Relaxed surfaces of MgZn3O4 (Pmn21)

Miller indices refer to the conventional cell with roughly a = 6.5 Å, b = 5.6 Å, c = 5.2 Å. A slab's termination, or an adsorbate's site, needn't be the most stable one. Unless it was free, the lattice is the bulk crystal's, which may come from another functional.

A (010) slab with H added as an adsorbate (1 H, 4 Mg, 16 O and 12 Zn atoms, net moment 0.1 μB), relaxed in RPBE with the first 20 atoms held:
33
Lattice="5.3251 0 0 0 6.6399 0 0 0 23.9138" pbc="T T F"
O 3.301 1.678 5.953
O 3.301 4.962 5.953
Zn 5.15 1.657 6.245
Zn 5.15 4.983 6.245
Zn 2.692 0 6.716
Mg 2.663 3.32 6.798
O 0.657 0 6.9
O 0.665 3.32 6.876
Mg 0.022 0 8.849
O 3.34 0 8.777
O 3.311 3.32 8.759
Zn 0.001 3.32 8.882
Zn 2.7 1.651 9.71
Zn 2.7 4.989 9.71
O 0.662 1.652 9.759
O 0.662 4.988 9.759
Zn 0.038 1.669 11.704
O 3.325 1.668 11.655
Zn 0.038 4.971 11.704
O 3.325 4.972 11.655
Zn 2.684 0.004 12.548
Mg 2.695 3.316 12.567
O 0.659 0.009 12.7
O 0.685 3.312 12.683
O 3.32 3.336 14.525
O 3.338 0.005 14.571
Zn 0.007 3.452 14.589
Mg 0.008 6.584 14.599
Zn 2.519 4.988 15.27
Zn 2.75 1.678 15.441
O 0.663 1.655 15.559
O 0.648 5.004 15.558
H 0.399 1.729 16.495

A (010) slab (4 Mg, 16 O and 12 Zn atoms), relaxed in RPBE with the first 20 atoms held:
32
Lattice="5.3251 0 0 0 6.6399 0 0 0 23.9138" pbc="T T F"
O 3.301 1.678 5.953
O 3.301 4.962 5.953
Zn 5.15 1.657 6.245
Zn 5.15 4.983 6.245
Zn 2.692 0 6.716
Mg 2.663 3.32 6.798
O 0.657 0 6.9
O 0.665 3.32 6.876
Mg 0.022 0 8.849
O 3.34 0 8.777
O 3.311 3.32 8.759
Zn 0.001 3.32 8.882
Zn 2.7 1.651 9.71
Zn 2.7 4.989 9.71
O 0.662 1.652 9.759
O 0.662 4.988 9.759
Zn 0.038 1.669 11.704
O 3.325 1.668 11.655
Zn 0.038 4.971 11.704
O 3.325 4.972 11.655
Zn 2.666 0 12.533
O 0.678 3.32 12.636
Mg 2.686 3.32 12.563
O 0.649 0 12.655
O 3.327 0.004 14.541
O 3.321 3.321 14.513
Mg 0.002 0.002 14.617
Zn 0.033 3.321 14.693
Zn 2.487 1.668 15.169
Zn 2.488 4.979 15.166
O 0.638 1.644 15.465
O 0.639 4.999 15.46
